Relaxed crystal structures

Mg2Sn2AsP3 (C2), relaxed in HSE06:
{"group": "C2", "cell": {"a": 12.989, "b": 5.934, "c": 5.967, "beta": 117.14}, "sites": [["Mg", "4c", 0.1291, 0, 0.8706], ["Sn", "4c", 0.1258, 0.4893, 0.3794], ["As", "2a", 0, 0.7463, 0], ["P", "2b", 0, 0.247, 0.5], ["P", "4c", 0.2496, 0.2418, 0.2569]]}

Al2BiP (I-42d), relaxed in HSE06:
{"group": "I-42d", "cell": {"a": 5.907, "c": 11.662}, "sites": [["Al", "8d", 0.2967, 0.25, 0.125], ["Bi", "4a", 0, 0, 0], ["P", "4b", 0, 0, 0.5]]}
